Relaxed structures: Fm-3m NaCl(100) on P4mm BaTiO3(100)

5 cells of NaCl(100) on 5 of BaTiO3(100), with [03-1] along [02-1]; the film is strained by +2.9% and +1.3% in the plane and −0.6% along its normal. The learned potential PET-MAD placed the film on the substrate, for up to three pairs of terminations. DFT then relaxed up to 6 Å on each side of the interface, with the rest of the substrate held and the rest of the film rigid, and the same atoms of each slab alone.

The interface (25 Ba, 35 Cl, 35 Na, 75 O and 25 Ti atoms), relaxed in r2SCAN+rVV10:
195
Lattice="-7.9523 4.0379 0 -3.9762 -8.0758 0 0 0 50.4" pbc="T T F"
O -5.971 -6.108 6.64
O -9.947 -2.07 6.64
O -5.971 -2.07 6.64
O -1.995 -2.07 6.64
O -5.971 1.968 6.64
Ba -3.967 -8.055 6.685
Ba -7.943 -4.018 6.685
Ba -3.967 -4.018 6.685
Ba -7.943 0.02 6.685
Ba -3.966 0.02 6.685
Ti -5.949 -6.001 8.533
O -9.943 -4.107 8.543
O -5.966 -4.107 8.543
Ti -9.925 -1.964 8.533
Ti -5.949 -1.964 8.533
Ti -1.972 -1.964 8.533
O -9.943 -0.069 8.543
O -5.966 -0.069 8.543
O -1.99 -0.069 8.543
Ti -5.949 2.074 8.533
O -3.985 -6.096 8.551
O -7.961 -2.058 8.551
O -3.985 -2.058 8.551
O -7.961 1.98 8.551
O -3.985 1.98 8.551
Ba -3.973 -8.062 10.59
O -5.966 -6.103 10.58
Ba -7.949 -4.024 10.59
Ba -3.973 -4.024 10.59
O -9.943 -2.065 10.58
O -5.966 -2.065 10.58
O -1.99 -2.065 10.58
Ba -7.949 0.014 10.59
Ba -3.973 0.014 10.59
O -5.966 1.973 10.58
O -3.976 -6.101 12.551
Ti -5.964 -5.989 12.551
O -9.94 -4.123 12.551
O -5.964 -4.123 12.551
O -7.952 -2.064 12.551
O -3.976 -2.063 12.551
Ti -9.94 -1.951 12.551
Ti -5.964 -1.951 12.551
Ti -1.988 -1.951 12.551
O -9.94 -0.085 12.551
O -5.964 -0.085 12.551
O -1.988 -0.085 12.551
O -7.952 1.974 12.551
O -3.976 1.974 12.551
Ti -5.964 2.087 12.551
Ba -3.976 -8.063 14.539
O -5.964 -6.101 14.539
Ba -7.952 -4.025 14.539
Ba -3.976 -4.025 14.539
O -9.94 -2.064 14.539
O -5.964 -2.063 14.539
O -1.988 -2.063 14.539
Ba -7.952 0.013 14.539
Ba -3.976 0.013 14.539
O -5.964 1.974 14.539
O -3.976 -6.101 16.527
Ti -5.964 -5.989 16.527
O -9.94 -4.123 16.527
O -5.964 -4.123 16.527
O -7.952 -2.064 16.527
O -3.976 -2.063 16.527
Ti -9.94 -1.951 16.527
Ti -5.964 -1.951 16.527
Ti -1.988 -1.951 16.527
O -9.94 -0.085 16.527
O -5.964 -0.085 16.527
O -1.988 -0.085 16.527
O -7.952 1.974 16.527
O -3.976 1.974 16.527
Ti -5.964 2.087 16.527
Ba -3.976 -8.063 18.515
O -5.964 -6.101 18.515
Ba -7.952 -4.025 18.515
Ba -3.976 -4.025 18.515
O -9.94 -2.064 18.515
O -5.964 -2.063 18.515
O -1.988 -2.063 18.515
Ba -7.952 0.013 18.515
Ba -3.976 0.013 18.515
O -5.964 1.974 18.515
Ti -10.016 -1.929 20.445
O -3.949 -6.113 20.485
Ti -6.028 -5.998 20.488
O -5.951 -4.151 20.51
O -9.916 -4.15 20.486
O -7.894 -2.06 20.49
O -3.941 -2.066 20.499
Ti -6.021 -1.918 20.486
Ti -2.067 -1.937 20.517
O -9.931 -0.087 20.484
O -5.933 -0.086 20.505
O -1.978 -0.092 20.512
O -7.898 1.968 20.526
O -3.929 1.952 20.503
Ti -6.013 2.095 20.492
O -9.927 -2.106 22.365
Ba -7.948 -4.06 22.499
Ba -4.014 -4.008 22.518
O -2.003 -2.064 22.514
O -5.925 -2.035 22.516
Ba -7.928 0.054 22.538
O -5.865 1.967 22.544
O -5.974 -6.123 22.554
Ba -0.079 -0.031 22.573
Ba -3.978 0.009 22.717
Ti -9.998 -1.962 24.176
O -7.969 -2.095 24.327
O -9.896 -0.162 24.295
O -3.886 -6.13 24.362
O -9.895 -4.062 24.385
Ti -6.138 -1.976 24.398
Ti -6.023 2.209 24.437
Ti -5.956 -5.894 24.452
O -5.919 -4.11 24.457
Ti -2.103 -2.072 24.476
O -7.785 1.932 24.467
O -3.916 -2.19 24.597
O -1.901 -0.29 24.646
O -5.977 -0.202 24.62
O -7.796 -6.082 24.681
Cl -1.633 -3.059 27.01
Na -4.327 -2.941 27.02
Na -6.8 0.149 26.984
Cl -4.994 -5.783 27.097
Na -7.698 -5.53 27.134
Cl -7.071 -2.575 27.148
Na -1.319 -0.372 27.052
Cl -6.375 2.876 27.164
Na -9.939 -2.481 27.317
Cl -4.064 -0.17 27.374
Na -4.875 -5.777 29.923
Cl -7.634 -5.347 29.94
Na -1.639 -3.292 29.876
Cl -4.39 -3.019 29.915
Na -7.144 -2.559 29.921
Cl -9.999 -2.153 29.902
Cl -1.2 -0.496 29.916
Cl -6.872 0.233 29.918
Na -4.041 -0.154 29.971
Na -6.426 2.999 29.951
Cl -4.826 -5.793 32.691
Na -7.609 -5.389 32.691
Na -4.428 -2.967 32.691
Cl -7.211 -2.563 32.691
Na -9.995 -2.159 32.691
Na -1.247 -0.544 32.691
Cl -4.03 -0.14 32.691
Na -6.814 0.264 32.691
Cl -9.597 0.667 32.691
Cl -6.416 3.09 32.691
Na -4.826 -5.793 35.45
Cl -7.609 -5.389 35.45
Cl -4.428 -2.967 35.45
Na -7.211 -2.563 35.45
Cl -9.995 -2.159 35.45
Cl -1.247 -0.544 35.45
Na -4.03 -0.14 35.45
Cl -6.814 0.264 35.45
Na -9.597 0.667 35.45
Na -6.416 3.09 35.45
Cl -4.826 -5.793 38.209
Na -7.609 -5.389 38.209
Na -4.428 -2.967 38.209
Cl -7.211 -2.563 38.209
Na -9.995 -2.159 38.209
Na -1.247 -0.544 38.209
Cl -4.03 -0.14 38.209
Na -6.814 0.264 38.209
Cl -9.597 0.667 38.209
Cl -6.416 3.09 38.209
Na -4.812 -5.787 40.987
Cl -7.607 -5.391 40.957
Cl -4.426 -2.968 40.957
Na -7.198 -2.556 40.987
Cl -9.993 -2.161 40.957
Cl -1.245 -0.546 40.957
Na -4.017 -0.133 40.987
Cl -6.812 0.262 40.957
Na -9.584 0.674 40.987
Na -6.403 3.097 40.987
Na -7.604 -5.388 43.676
Na -4.423 -2.966 43.676
Na -9.989 -2.158 43.676
Na -1.242 -0.543 43.676
Na -6.808 0.265 43.676
Cl -4.821 -5.795 43.778
Cl -7.207 -2.565 43.778
Cl -4.026 -0.142 43.778
Cl -9.593 0.666 43.778
Cl -6.412 3.088 43.778

The strained slab of Fm-3m NaCl(100) alone (35 Cl and 35 Na atoms), relaxed in r2SCAN+rVV10:
70
Lattice="-7.9523 4.0379 0 -3.9762 -8.0758 0 0 0 30.24" pbc="T T F"
Cl -4.821 -5.794 6.797
Cl -7.209 -2.569 6.796
Cl -4.027 -0.135 6.791
Cl -9.595 0.663 6.795
Cl -6.415 3.088 6.798
Na -7.606 -5.399 6.898
Na -4.426 -2.967 6.897
Na -9.99 -2.16 6.897
Na -1.245 -0.541 6.898
Na -6.811 0.258 6.899
Na -4.827 -5.795 9.579
Cl -7.612 -5.393 9.613
Cl -4.432 -2.964 9.611
Na -7.208 -2.563 9.576
Cl -9.996 -2.159 9.616
Cl -1.25 -0.544 9.612
Na -4.03 -0.142 9.576
Cl -6.816 0.26 9.613
Na -9.595 0.668 9.578
Na -6.409 3.093 9.579
Cl -4.83 -5.791 12.363
Na -7.613 -5.388 12.363
Na -4.432 -2.965 12.363
Cl -7.215 -2.561 12.363
Na -9.998 -2.157 12.363
Na -1.251 -0.542 12.363
Cl -4.034 -0.138 12.363
Na -6.818 0.266 12.363
Cl -9.601 0.669 12.363
Cl -6.42 3.092 12.363
Na -4.83 -5.791 15.121
Cl -7.613 -5.388 15.121
Cl -4.432 -2.965 15.121
Na -7.215 -2.561 15.121
Cl -9.998 -2.157 15.121
Cl -1.251 -0.542 15.121
Na -4.034 -0.138 15.121
Cl -6.818 0.266 15.121
Na -9.601 0.669 15.121
Na -6.42 3.092 15.121
Cl -4.83 -5.791 17.88
Na -7.613 -5.388 17.88
Na -4.432 -2.965 17.88
Cl -7.215 -2.561 17.88
Na -9.998 -2.157 17.88
Na -1.251 -0.542 17.88
Cl -4.034 -0.138 17.88
Na -6.818 0.266 17.88
Cl -9.601 0.669 17.88
Cl -6.42 3.092 17.88
Cl -7.611 -5.389 20.628
Cl -4.43 -2.967 20.628
Cl -9.996 -2.159 20.628
Cl -1.249 -0.544 20.628
Cl -6.816 0.264 20.628
Na -4.816 -5.785 20.659
Na -7.202 -2.554 20.659
Na -4.021 -0.132 20.659
Na -9.588 0.676 20.659
Na -6.407 3.099 20.659
Na -7.607 -5.387 23.347
Na -4.426 -2.964 23.347
Na -9.993 -2.156 23.347
Na -1.246 -0.541 23.347
Na -6.812 0.266 23.347
Cl -4.825 -5.793 23.449
Cl -7.211 -2.563 23.449
Cl -4.03 -0.14 23.449
Cl -9.597 0.667 23.449
Cl -6.416 3.09 23.449

The interface (25 Ba, 35 Cl, 35 Na, 75 O and 25 Ti atoms), relaxed in r2SCAN+rVV10:
195
Lattice="-7.9523 4.0379 0 -3.9762 -8.0758 0 0 0 51.2" pbc="T T F"
O -3.88 -6.147 6.761
O -9.894 -4.188 6.782
O -5.917 -4.189 6.782
O -7.856 -2.109 6.761
O -3.88 -2.109 6.761
O -9.893 -0.151 6.782
O -5.917 -0.151 6.782
O -1.941 -0.151 6.782
O -7.856 1.929 6.761
O -3.88 1.929 6.761
Ti -6.04 -5.98 6.893
Ti -10.016 -1.942 6.893
Ti -6.04 -1.942 6.893
Ti -2.064 -1.942 6.893
Ti -6.04 2.096 6.893
Ba -7.971 -4.029 8.693
Ba -3.995 -4.029 8.693
Ba -7.971 0.009 8.693
Ba -3.995 0.009 8.693
Ba -0.019 0.009 8.693
O -5.942 -6.109 8.773
O -9.918 -2.072 8.773
O -5.942 -2.072 8.773
O -1.966 -2.072 8.773
O -5.942 1.966 8.773
O -3.928 -6.114 10.761
Ti -6.033 -5.975 10.778
O -9.921 -4.141 10.763
O -5.945 -4.141 10.763
O -7.904 -2.076 10.761
O -3.928 -2.076 10.761
Ti -10.009 -1.937 10.778
Ti -6.033 -1.937 10.778
Ti -2.057 -1.937 10.778
O -9.921 -0.103 10.763
O -5.945 -0.103 10.763
O -1.969 -0.103 10.763
O -7.904 1.962 10.761
O -3.928 1.962 10.761
Ti -6.033 2.101 10.778
Ba -3.976 -8.063 12.746
O -5.964 -6.101 12.746
Ba -7.952 -4.025 12.746
Ba -3.976 -4.025 12.746
O -9.94 -2.064 12.746
O -5.964 -2.063 12.746
O -1.988 -2.063 12.746
Ba -7.952 0.013 12.746
Ba -3.976 0.013 12.746
O -5.964 1.974 12.746
O -3.976 -6.101 14.734
Ti -5.964 -5.989 14.734
O -9.94 -4.123 14.734
O -5.964 -4.123 14.734
O -7.952 -2.064 14.734
O -3.976 -2.063 14.734
Ti -9.94 -1.951 14.734
Ti -5.964 -1.951 14.734
Ti -1.988 -1.951 14.734
O -9.94 -0.085 14.734
O -5.964 -0.085 14.734
O -1.988 -0.085 14.734
O -7.952 1.974 14.734
O -3.976 1.974 14.734
Ti -5.964 2.087 14.734
Ba -3.976 -8.063 16.722
O -5.964 -6.101 16.722
Ba -7.952 -4.025 16.722
Ba -3.976 -4.025 16.722
O -9.94 -2.064 16.722
O -5.964 -2.063 16.722
O -1.988 -2.063 16.722
Ba -7.952 0.013 16.722
Ba -3.976 0.013 16.722
O -5.964 1.974 16.722
O -3.976 -6.101 18.71
Ti -5.964 -5.989 18.71
O -9.94 -4.123 18.71
O -5.964 -4.123 18.71
O -7.952 -2.064 18.71
O -3.976 -2.063 18.71
Ti -9.94 -1.951 18.71
Ti -5.964 -1.951 18.71
Ti -1.988 -1.951 18.71
O -9.94 -0.085 18.71
O -5.964 -0.085 18.71
O -1.988 -0.085 18.71
O -7.952 1.974 18.71
O -3.976 1.974 18.71
Ti -5.964 2.087 18.71
Ba -3.973 -8.069 20.677
O -5.962 -6.098 20.726
Ba -7.958 -4.023 20.674
Ba -3.971 -4.022 20.674
O -9.951 -2.069 20.672
O -5.958 -2.073 20.671
O -1.989 -2.054 20.68
Ba -7.953 0.013 20.665
Ba -3.978 0.007 20.676
O -5.953 1.977 20.678
O -3.984 -6.1 22.739
Ti -5.965 -6.004 22.716
O -9.937 -4.106 22.707
O -5.959 -4.119 22.734
O -7.946 -2.055 22.67
O -3.973 -2.051 22.702
Ti -9.926 -1.96 22.728
Ti -1.992 -1.977 22.736
Ti -5.971 -1.946 22.725
O -9.945 -0.066 22.688
O -5.958 -0.056 22.687
O -7.953 1.99 22.689
O -3.956 1.981 22.743
Ti -5.985 2.07 22.732
O -1.988 -0.058 22.752
Ba -3.97 -8.03 24.587
Ba -7.96 -4.05 24.575
Ba -4.001 -4.014 24.578
O -9.889 -2.062 24.597
O -1.989 -2.112 24.612
O -5.979 -2.029 24.595
Ba -7.95 0.014 24.577
Ba -3.952 0.014 24.583
O -5.994 1.968 24.608
O -5.951 -6.08 24.75
Na -5.886 -5.972 27.15
Cl -8.601 -5.489 27.775
Cl -5.425 -3.148 27.774
Cl -11.079 -2.329 27.772
Cl -2.299 -0.637 27.762
Na -2.637 -3.409 27.926
Na -8.302 -2.656 27.947
Cl -7.841 0.125 27.87
Na -5.099 -0.346 27.99
Na -7.37 2.909 27.962
Na -3.126 -6.314 30.574
Cl -5.855 -5.928 30.607
Na -8.577 -5.52 30.589
Cl -2.657 -3.474 30.614
Na -5.46 -3.17 30.582
Cl -8.255 -2.678 30.622
Na -2.26 -0.61 30.586
Cl -5.067 -0.289 30.637
Cl -7.421 2.944 30.628
Na -7.844 0.132 30.665
Na -5.851 -5.923 33.383
Cl -8.634 -5.519 33.383
Na -2.67 -3.5 33.383
Cl -5.453 -3.096 33.383
Na -8.236 -2.692 33.383
Cl -11.02 -2.288 33.383
Cl -2.272 -0.673 33.383
Na -5.055 -0.269 33.383
Cl -7.839 0.134 33.383
Na -7.441 2.961 33.383
Cl -5.851 -5.923 36.141
Na -8.634 -5.519 36.141
Cl -2.67 -3.5 36.141
Na -5.453 -3.096 36.141
Cl -8.236 -2.692 36.141
Na -11.02 -2.288 36.141
Na -2.272 -0.673 36.141
Cl -5.055 -0.269 36.141
Na -7.839 0.134 36.141
Cl -7.441 2.961 36.141
Na -5.851 -5.923 38.9
Cl -8.634 -5.519 38.9
Na -2.67 -3.5 38.9
Cl -5.453 -3.096 38.9
Na -8.236 -2.692 38.9
Cl -11.02 -2.288 38.9
Cl -2.272 -0.673 38.9
Na -5.055 -0.269 38.9
Cl -7.839 0.134 38.9
Na -7.441 2.961 38.9
Cl -5.848 -5.924 41.648
Cl -2.668 -3.502 41.648
Cl -8.234 -2.694 41.648
Cl -5.053 -0.271 41.648
Cl -7.439 2.959 41.648
Na -8.62 -5.512 41.678
Na -5.44 -3.089 41.678
Na -11.006 -2.282 41.678
Na -2.259 -0.667 41.678
Na -7.825 0.141 41.678
Na -5.845 -5.922 44.367
Na -2.664 -3.499 44.367
Na -8.231 -2.691 44.367
Na -5.05 -0.269 44.367
Na -7.436 2.962 44.367
Cl -8.63 -5.521 44.469
Cl -5.449 -3.098 44.469
Cl -11.015 -2.29 44.469
Cl -2.268 -0.675 44.469
Cl -7.834 0.132 44.469
